Relaxed structures from a DFT study of atomic H adsorbed on Rh(111) precovered with 1.3 (Cp) per nm²

They can include metastable forms and reference structures, such as a clean host or a free molecule. Learned potentials proposed many of the starting structures, and made any amorphous part.

A slab (C10H11Rh100), relaxed in rev-vdW-DF2 with the first 50 atoms held:
121
Lattice="13.4753 0 0 -6.7377 11.67 0 0 0 22.5" pbc="T T F"
Rh 0 1.556 6
Rh 2.695 1.556 6
Rh 5.39 1.556 6
Rh 8.085 1.556 6
Rh 10.78 1.556 6
Rh -1.347 3.89 6
Rh 1.348 3.89 6
Rh 4.043 3.89 6
Rh 6.738 3.89 6
Rh 9.433 3.89 6
Rh -2.695 6.224 6
Rh 0 6.224 6
Rh 2.695 6.224 6
Rh 5.39 6.224 6
Rh 8.085 6.224 6
Rh -4.043 8.558 6
Rh -1.347 8.558 6
Rh 1.348 8.558 6
Rh 4.043 8.558 6
Rh 6.738 8.558 6
Rh -5.39 10.892 6
Rh -2.695 10.892 6
Rh 0 10.892 6
Rh 2.695 10.892 6
Rh 5.39 10.892 6
Rh 1.348 0.778 8.2
Rh 4.043 0.778 8.2
Rh 6.738 0.778 8.2
Rh 9.433 0.778 8.2
Rh 12.128 0.778 8.2
Rh 0 3.112 8.2
Rh 2.695 3.112 8.2
Rh 5.39 3.112 8.2
Rh 8.085 3.112 8.2
Rh 10.78 3.112 8.2
Rh -1.347 5.446 8.2
Rh 1.348 5.446 8.2
Rh 4.043 5.446 8.2
Rh 6.738 5.446 8.2
Rh 9.433 5.446 8.2
Rh -2.695 7.78 8.2
Rh 0 7.78 8.2
Rh 2.695 7.78 8.2
Rh 5.39 7.78 8.2
Rh 8.085 7.78 8.2
Rh -4.043 10.114 8.2
Rh -1.347 10.114 8.2
Rh 1.348 10.114 8.2
Rh 4.043 10.114 8.2
Rh 6.738 10.114 8.2
Rh 0.001 0.013 10.36
Rh 2.699 0.008 10.355
Rh 5.394 0.012 10.368
Rh 8.085 0.015 10.378
Rh 10.779 0.007 10.354
Rh 4.052 2.336 10.365
Rh 6.739 2.334 10.374
Rh 9.421 2.332 10.373
Rh -1.35 2.35 10.377
Rh 1.35 2.352 10.379
Rh 0.002 4.667 10.373
Rh 2.691 4.657 10.383
Rh 5.401 4.661 10.378
Rh 8.074 4.658 10.378
Rh 10.785 4.653 10.38
Rh -4.038 6.991 10.361
Rh -1.339 6.993 10.365
Rh 1.341 6.993 10.366
Rh 4.036 6.992 10.367
Rh 6.736 6.997 10.359
Rh -2.691 9.335 10.358
Rh 0.001 9.342 10.357
Rh 2.694 9.333 10.358
Rh 5.389 9.335 10.36
Rh 8.084 9.334 10.354
Rh 0 1.52 12.512
Rh 2.702 1.537 12.519
Rh 10.78 1.533 12.517
Rh 4.031 3.899 12.512
Rh 9.446 3.899 12.508
Rh -2.72 6.245 12.514
Rh 2.711 6.24 12.518
Rh 8.092 6.243 12.526
Rh -4.041 8.559 12.526
Rh -1.35 8.565 12.525
Rh 1.35 8.563 12.526
Rh -5.39 10.888 12.522
Rh -2.706 10.882 12.528
Rh -0.002 10.856 12.513
Rh 2.712 10.881 12.522
Rh 5.395 10.899 12.527
Rh 5.374 1.537 12.602
Rh -0.002 6.246 12.601
Rh 5.398 6.218 12.551
Rh 4.022 8.576 12.554
Rh 6.765 8.58 12.552
Rh 8.095 1.534 12.694
Rh -1.361 3.884 12.695
Rh 1.363 3.886 12.693
Rh 6.737 3.904 12.695
H 5.396 7.79 13.53
C 5.871 1.817 14.64
C -0.003 5.679 14.64
C 7.232 1.244 14.699
C 8.19 2.314 14.73
C 6.043 3.283 14.698
C -0.735 3.422 14.728
C 0.743 3.427 14.729
C 7.447 3.591 14.73
C -1.18 4.789 14.698
C 1.179 4.795 14.698
H 7.427 0.236 15.069
H 9.199 2.225 15.136
H -1.311 2.589 15.134
H 1.326 2.598 15.134
H 5.264 3.951 15.067
H 7.866 4.513 15.135
H -2.149 5.13 15.068
H 2.147 5.141 15.067
H 5.05 1.337 15.185
H -0.006 6.631 15.182

A slab (C10H11Rh100), relaxed in rev-vdW-DF2 with the first 50 atoms held:
121
Lattice="13.4753 0 0 -6.7377 11.67 0 0 0 22.5" pbc="T T F"
Rh 0 1.556 6
Rh 2.695 1.556 6
Rh 5.39 1.556 6
Rh 8.085 1.556 6
Rh 10.78 1.556 6
Rh -1.347 3.89 6
Rh 1.348 3.89 6
Rh 4.043 3.89 6
Rh 6.738 3.89 6
Rh 9.433 3.89 6
Rh -2.695 6.224 6
Rh 0 6.224 6
Rh 2.695 6.224 6
Rh 5.39 6.224 6
Rh 8.085 6.224 6
Rh -4.043 8.558 6
Rh -1.347 8.558 6
Rh 1.348 8.558 6
Rh 4.043 8.558 6
Rh 6.738 8.558 6
Rh -5.39 10.892 6
Rh -2.695 10.892 6
Rh 0 10.892 6
Rh 2.695 10.892 6
Rh 5.39 10.892 6
Rh 1.348 0.778 8.2
Rh 4.043 0.778 8.2
Rh 6.738 0.778 8.2
Rh 9.433 0.778 8.2
Rh 12.128 0.778 8.2
Rh 0 3.112 8.2
Rh 2.695 3.112 8.2
Rh 5.39 3.112 8.2
Rh 8.085 3.112 8.2
Rh 10.78 3.112 8.2
Rh -1.347 5.446 8.2
Rh 1.348 5.446 8.2
Rh 4.043 5.446 8.2
Rh 6.738 5.446 8.2
Rh 9.433 5.446 8.2
Rh -2.695 7.78 8.2
Rh 0 7.78 8.2
Rh 2.695 7.78 8.2
Rh 5.39 7.78 8.2
Rh 8.085 7.78 8.2
Rh -4.043 10.114 8.2
Rh -1.347 10.114 8.2
Rh 1.348 10.114 8.2
Rh 4.043 10.114 8.2
Rh 6.738 10.114 8.2
Rh 0.014 0.002 10.379
Rh -1.343 2.348 10.379
Rh 1.343 2.346 10.372
Rh 4.036 2.332 10.353
Rh 6.736 2.334 10.353
Rh 9.436 2.336 10.352
Rh -2.681 4.663 10.376
Rh 0 4.668 10.375
Rh 2.679 4.661 10.378
Rh 5.388 4.671 10.355
Rh 8.09 4.68 10.358
Rh -4.037 7.009 10.373
Rh -1.343 6.995 10.366
Rh 1.338 6.996 10.369
Rh 4.036 6.999 10.357
Rh 6.739 7.019 10.377
Rh -5.391 9.338 10.374
Rh -2.704 9.329 10.37
Rh -0.003 9.33 10.363
Rh 2.697 9.332 10.365
Rh 5.405 9.33 10.371
Rh -4.058 11.666 10.379
Rh -1.356 11.661 10.36
Rh 1.348 11.667 10.361
Rh 4.052 11.668 10.363
Rh -0.002 1.543 12.507
Rh 10.754 1.55 12.522
Rh 2.716 1.568 12.518
Rh 5.399 1.562 12.522
Rh 8.081 1.568 12.527
Rh 4.059 3.882 12.525
Rh 6.733 3.883 12.526
Rh 9.415 3.876 12.524
Rh -2.718 6.23 12.512
Rh 2.725 6.239 12.515
Rh 5.381 6.211 12.525
Rh 8.074 6.186 12.514
Rh 4.04 8.544 12.521
Rh -1.351 8.557 12.525
Rh -2.667 10.912 12.514
Rh 5.361 10.904 12.509
Rh 0.001 6.244 12.598
Rh -4.03 8.548 12.601
Rh 1.348 8.544 12.555
Rh -0.019 10.909 12.552
Rh 2.716 10.909 12.555
Rh -1.37 3.884 12.697
Rh 1.365 3.889 12.697
Rh 6.725 8.543 12.697
Rh -5.38 10.908 12.697
H 1.358 10.122 13.532
C 0.01 5.678 14.639
C -4.522 8.825 14.639
C -0.755 3.432 14.733
C 0.722 3.416 14.733
C -1.18 4.805 14.698
C 1.18 4.777 14.7
C 7.589 8.258 14.702
C 6.635 9.331 14.734
C -4.689 10.293 14.697
C -6.092 10.604 14.732
H -1.352 2.614 15.141
H 1.3 2.583 15.139
H 2.152 5.105 15.074
H -2.146 5.155 15.065
H 7.391 7.251 15.073
H 5.623 9.249 15.134
H -3.903 10.954 15.065
H -6.514 11.524 15.14
H 0.023 6.632 15.179
H -3.703 8.347 15.187

A slab (C10H11Rh100), relaxed in rev-vdW-DF2 with the first 50 atoms held:
121
Lattice="13.4753 0 0 -6.7377 11.67 0 0 0 22.5" pbc="T T F"
Rh 0 1.556 6
Rh 2.695 1.556 6
Rh 5.39 1.556 6
Rh 8.085 1.556 6
Rh 10.78 1.556 6
Rh -1.347 3.89 6
Rh 1.348 3.89 6
Rh 4.043 3.89 6
Rh 6.738 3.89 6
Rh 9.433 3.89 6
Rh -2.695 6.224 6
Rh 0 6.224 6
Rh 2.695 6.224 6
Rh 5.39 6.224 6
Rh 8.085 6.224 6
Rh -4.043 8.558 6
Rh -1.347 8.558 6
Rh 1.348 8.558 6
Rh 4.043 8.558 6
Rh 6.738 8.558 6
Rh -5.39 10.892 6
Rh -2.695 10.892 6
Rh 0 10.892 6
Rh 2.695 10.892 6
Rh 5.39 10.892 6
Rh 1.348 0.778 8.2
Rh 4.043 0.778 8.2
Rh 6.738 0.778 8.2
Rh 9.433 0.778 8.2
Rh 12.128 0.778 8.2
Rh 0 3.112 8.2
Rh 2.695 3.112 8.2
Rh 5.39 3.112 8.2
Rh 8.085 3.112 8.2
Rh 10.78 3.112 8.2
Rh -1.347 5.446 8.2
Rh 1.348 5.446 8.2
Rh 4.043 5.446 8.2
Rh 6.738 5.446 8.2
Rh 9.433 5.446 8.2
Rh -2.695 7.78 8.2
Rh 0 7.78 8.2
Rh 2.695 7.78 8.2
Rh 5.39 7.78 8.2
Rh 8.085 7.78 8.2
Rh -4.043 10.114 8.2
Rh -1.347 10.114 8.2
Rh 1.348 10.114 8.2
Rh 4.043 10.114 8.2
Rh 6.738 10.114 8.2
Rh 0.001 0.012 10.356
Rh 2.702 0.003 10.358
Rh 5.402 0.004 10.375
Rh 8.076 0.005 10.382
Rh 10.777 0.002 10.355
Rh -1.348 2.344 10.366
Rh 4.047 2.332 10.364
Rh 6.74 2.323 10.376
Rh 9.42 2.327 10.381
Rh 1.352 2.351 10.379
Rh -2.684 4.659 10.365
Rh 0.003 4.667 10.374
Rh 2.683 4.659 10.377
Rh 5.39 4.662 10.359
Rh 8.089 4.663 10.356
Rh -4.031 6.995 10.359
Rh -1.327 6.997 10.376
Rh 1.334 6.996 10.376
Rh 4.032 6.994 10.365
Rh 6.737 7.001 10.361
Rh -5.39 9.335 10.355
Rh -2.688 9.335 10.355
Rh 2.692 9.335 10.356
Rh 5.39 9.335 10.36
Rh 0 9.351 10.38
Rh 0.004 1.52 12.516
Rh 2.706 1.543 12.517
Rh 10.792 1.554 12.517
Rh 4.057 3.884 12.514
Rh 6.745 3.927 12.52
Rh 9.439 3.9 12.522
Rh -2.72 6.24 12.514
Rh 2.716 6.234 12.514
Rh 8.099 6.224 12.527
Rh -4.045 8.554 12.524
Rh -1.355 8.559 12.522
Rh 1.354 8.56 12.514
Rh 6.766 8.574 12.55
Rh -5.39 10.886 12.524
Rh -2.726 10.872 12.522
Rh 2.732 10.876 12.512
Rh 5.399 10.9 12.526
Rh 5.381 1.561 12.59
Rh -1.36 3.878 12.602
Rh 5.395 6.2 12.551
Rh 4.03 8.57 12.55
Rh 8.109 1.572 12.697
Rh 1.36 3.872 12.694
Rh -0.004 6.236 12.697
Rh 0 10.868 12.701
H 5.397 7.776 13.525
C 5.872 1.285 14.636
C -0.868 4.154 14.641
C 8.192 0.802 14.731
C 7.228 1.865 14.699
C 0.491 3.578 14.7
C 1.452 4.646 14.732
C -0.693 5.62 14.701
C 0.711 5.924 14.732
C 0.716 11.191 14.732
C -0.688 11.491 14.701
H 9.2 0.892 15.137
H 0.682 2.568 15.068
H 7.416 2.877 15.063
H 2.463 4.559 15.133
H -1.475 6.287 15.07
H 1.138 6.842 15.137
H 1.145 10.275 15.14
H -1.468 10.823 15.069
H 5.042 1.763 15.169
H -1.692 3.677 15.184
